Relaxed surfaces of TaSe4 (P4/mcc)

Miller indices refer to the conventional cell with roughly a = 6.0 Å, c = 6.3 Å. A slab's termination, or an adsorbate's site, needn't be the most stable one. Unless it was free, the lattice is the bulk crystal's, which may come from another functional.

A (210) slab (32 Se and 8 Ta atoms), relaxed in r2SCAN+rVV10:
40
Lattice="6.3788 0 0 0 13.247 0 0 0 27.1312" pbc="T T F"
Se 3.189 10.763 7.776
Se 0 11.587 8.032
Se 0 9.26 8.056
Se 3.189 12.58 9.241
Se 3.189 8.327 9.818
Ta 1.574 10.497 9.857
Ta 4.805 10.497 9.857
Se 3.189 4.914 10.215
Se 0 6.448 10.541
Se 0 3.929 10.639
Se 0 12.298 11.076
Se 0 9.076 11.377
Se 3.189 10.696 11.988
Se 3.189 7.45 12.099
Ta 1.609 5.233 12.265
Ta 4.77 5.233 12.265
Se 3.189 3.114 12.354
Se 3.189 13.077 12.667
Se 0 1.498 13.191
Se 0 11.656 13.452
Se 0 6.89 13.68
Se 0 3.801 13.94
Se 3.189 5.469 14.464
Se 3.189 2.185 14.777
Ta 1.609 0.066 14.867
Ta 4.77 0.066 14.867
Se 3.189 11.095 15.032
Se 3.189 7.85 15.143
Se 0 9.47 15.754
Se 0 6.248 16.055
Se 0 1.37 16.492
Se 0 12.098 16.59
Se 3.189 0.385 16.916
Ta 1.574 8.049 17.274
Ta 4.805 8.049 17.274
Se 3.189 10.219 17.313
Se 3.189 5.966 17.89
Se 0 6.959 19.1
Se 0 9.286 19.076
Se 3.189 7.783 19.355

A (101) slab (24 Se and 6 Ta atoms), relaxed in r2SCAN+rVV10:
30
Lattice="5.9242 0 0 0 8.7055 0 0 0 26.737" pbc="T T F"
Se 0.822 8.519 6.509
Se 4.484 8.215 7.139
Se 5.443 3.66 7.525
Ta 5.774 1.327 8.218
Se 1.997 2.917 8.464
Se 0.472 6.114 9.706
Se 3.844 1.842 9.824
Ta 0.034 3.646 10.233
Se 0.851 0.967 10.544
Se 3.98 5.36 10.517
Se 2.02 4.159 11.834
Se 5.126 8.404 11.905
Ta 0 5.88 12.304
Se 5.073 3.306 12.706
Se 2.021 7.568 12.763
Se 0.851 2.01 14.031
Se 3.903 6.454 13.974
Ta 0 8.142 14.433
Se 0.799 5.617 14.832
Se 3.904 1.158 14.903
Se 5.073 4.349 16.193
Se 1.944 8.662 16.22
Ta 5.89 1.67 16.504
Se 2.081 3.474 16.913
Se 5.452 7.908 17.031
Se 3.927 2.4 18.273
Ta 0.15 3.989 18.519
Se 0.481 1.656 19.212
Se 1.441 5.807 19.598
Se 5.102 5.503 20.228

A (102) slab (32 Se and 8 Ta atoms), relaxed in r2SCAN+rVV10:
40
Lattice="5.9242 0 0 0 13.4564 0 0 0 25.3661" pbc="T T F"
Se 5.066 6.719 6.659
Se 0.858 13.447 6.659
Se 1.391 6.171 7.143
Se 4.534 12.899 7.143
Ta 5.775 0.853 8.759
Ta 0.149 7.581 8.759
Se 5.38 3.284 8.878
Se 0.544 10.012 8.878
Se 1.986 2.262 9.488
Se 3.938 8.99 9.488
Se 3.815 0.778 10.411
Se 2.109 7.507 10.411
Se 5.084 6.452 10.838
Se 0.84 13.18 10.838
Ta 5.92 2.32 11.369
Ta 0.005 9.048 11.369
Se 0.809 4.82 11.714
Se 5.115 11.549 11.714
Se 3.89 3.761 12.277
Se 2.034 10.489 12.277
Se 2.034 2.287 13.089
Se 3.89 9.015 13.089
Se 5.115 1.227 13.652
Se 0.809 7.955 13.652
Ta 0.005 3.727 13.997
Ta 5.92 10.456 13.997
Se 5.084 6.324 14.529
Se 0.84 13.052 14.529
Se 2.109 5.269 14.955
Se 3.815 11.997 14.955
Se 3.938 3.786 15.878
Se 1.986 10.514 15.878
Se 0.544 2.763 16.489
Se 5.38 9.491 16.489
Ta 0.149 5.194 16.607
Ta 5.775 11.923 16.607
Se 1.391 6.605 18.223
Se 4.534 13.333 18.223
Se 5.066 6.057 18.707
Se 0.858 12.785 18.707

A (221) slab (48 Se and 12 Ta atoms), relaxed in r2SCAN+rVV10:
60
Lattice="8.3782 0 0 4.1891 13.4277 0 0 0 28.6106" pbc="T T F"
Se 3.72 10.95 7.589
Se 0.268 0.856 8.329
Se 5.96 10.993 8.282
Se 6.199 7.535 9.249
Se 6.525 0.57 9.261
Se 7.872 4.006 9.475
Ta 4.321 9.266 9.472
Se 3.284 7.023 9.849
Ta 4.198 12.209 9.958
Se 1.703 3.68 10.113
Se 10.548 10.455 10.274
Se 9.27 7.138 10.422
Ta 8.374 1.676 10.817
Se 2.084 0.1 10.995
Se 7.605 10.07 11.479
Se 6.405 6.715 11.554
Se 5.073 10.228 11.597
Ta 8.444 5.092 11.864
Se 6.456 3.186 11.966
Se 11.822 13.14 12.368
Se 9.324 13.07 12.544
Se 10.454 9.712 12.635
Ta 8.441 7.955 12.87
Se 2.08 6.213 13.11
Se 9.195 2.831 13.158
Se 3.29 2.837 13.284
Se 6.575 12.781 13.433
Ta 8.408 10.794 13.816
Se 7.574 5.842 14.186
Se 6.444 9.161 14.224
Se 6.123 2.486 14.387
Se 4.993 5.805 14.425
Ta 4.159 0.853 14.795
Se 10.181 12.294 15.177
Se 9.278 8.81 15.327
Se 2.109 5.434 15.501
Se 3.373 8.816 15.452
Ta 4.126 3.692 15.74
Se 2.113 1.935 15.975
Se 7.433 12.004 16.067
Se 4.934 11.934 16.242
Se 6.111 8.461 16.645
Ta 4.123 6.555 16.746
Se 7.494 1.419 17.013
Se 4.962 1.577 17.131
Se 6.162 4.932 17.056
Se 10.483 11.547 17.615
Ta 4.193 9.971 17.794
Se 3.297 4.509 18.188
Se 2.019 1.192 18.337
Se 2.486 7.967 18.498
Ta 4.18 12.865 18.652
Se 9.283 4.624 18.762
Ta 8.247 2.381 19.138
Se 4.696 7.641 19.136
Se 6.042 11.077 19.349
Se 6.369 4.112 19.361
Se 6.607 0.654 20.329
Se 3.921 10.791 20.282
Se 0.469 0.696 21.022

A (211) slab (40 Se and 10 Ta atoms), relaxed in r2SCAN+rVV10 with the first 24 atoms held:
50
Lattice="8.7055 0 0 -0.6424 10.5105 0 0 0 28.6424" pbc="T T F"
Se 3.691 6.546 11.721
Se 4.123 1.482 11.788
Se 0.983 3.225 12.028
Se 0.551 8.29 11.96
Se 7.351 5.93 12.141
Se 7.561 0.668 12.344
Ta 3.505 3.989 12.486
Ta 5.842 2.196 13.71
Se 1.786 5.517 13.852
Se 1.996 0.255 14.055
Se 8.365 2.96 14.168
Se 8.155 8.406 14.235
Se 5.225 4.704 14.407
Se 5.014 10.15 14.475
Se 3.32 2.345 14.588
Se 2.888 7.593 14.79
Ta 8.179 0.404 14.933
Ta 1.168 9.121 16.156
Se 6.46 1.932 16.299
Se 6.028 7.18 16.501
Se 3.691 9.885 16.614
Se 4.123 4.821 16.682
Se 1.193 1.118 16.854
Se 0.983 6.565 16.921
Se 6.685 8.252 7.575
Se 7.593 10.013 8.818
Se 1.29 7.274 8.987
Se 8.253 5.235 9.134
Se 2.633 9.477 9.119
Ta 5.07 9.326 9.352
Se 4.946 6.74 9.662
Se 5.509 1.309 9.763
Se 2.634 3.986 10.024
Ta 7.555 7.551 10.073
Ta 1.109 5.779 11.197
Se 6.045 3.881 11.593
Se 5.845 9.001 11.708
Se 7.534 4.109 16.935
Se 7.334 9.229 17.05
Ta 3.565 7.332 17.445
Ta 5.824 5.56 18.569
Se 2.04 9.125 18.619
Se 8.513 1.291 18.879
Se -0.272 6.37 18.98
Ta 8.309 3.784 19.291
Se 2.041 3.633 19.524
Se 5.126 7.875 19.508
Se 3.384 5.836 19.656
Se 5.787 3.098 19.824
Se 6.694 4.859 21.067

A (111) slab (24 Se and 6 Ta atoms), relaxed in r2SCAN+rVV10:
30
Lattice="8.3782 0 0 4.1891 7.6313 0 0 0 25.2115" pbc="T T F"
Se 4.44 0.151 6.934
Se 3.268 3.975 7.44
Se 10.701 7.622 8.082
Se 6.502 3.854 8.288
Ta 4.864 2.143 8.405
Se 5.174 6.839 9.23
Se 2.424 2.72 9.28
Ta 4.232 4.604 9.952
Se 10.478 6.227 10.118
Se 5.133 2.043 10.88
Se 7.69 1.922 10.96
Se 6.196 5.319 11.544
Ta 4.152 7.105 11.714
Se 1.87 1.267 11.779
Se 3.336 4.608 12.451
Se 9.231 4.489 12.76
Se 6.508 0.199 13.433
Ta 8.415 1.992 13.498
Se 6.372 3.778 13.667
Se 7.434 7.054 14.332
Se 4.878 7.175 14.252
Se 2.089 2.87 15.093
Ta 8.335 4.493 15.26
Se 10.143 6.377 15.932
Se 7.393 2.258 15.981
Ta 7.704 6.954 16.807
Se 6.066 5.242 16.924
Se 1.867 1.475 17.13
Se 9.3 5.121 17.772
Se 3.938 1.314 18.277
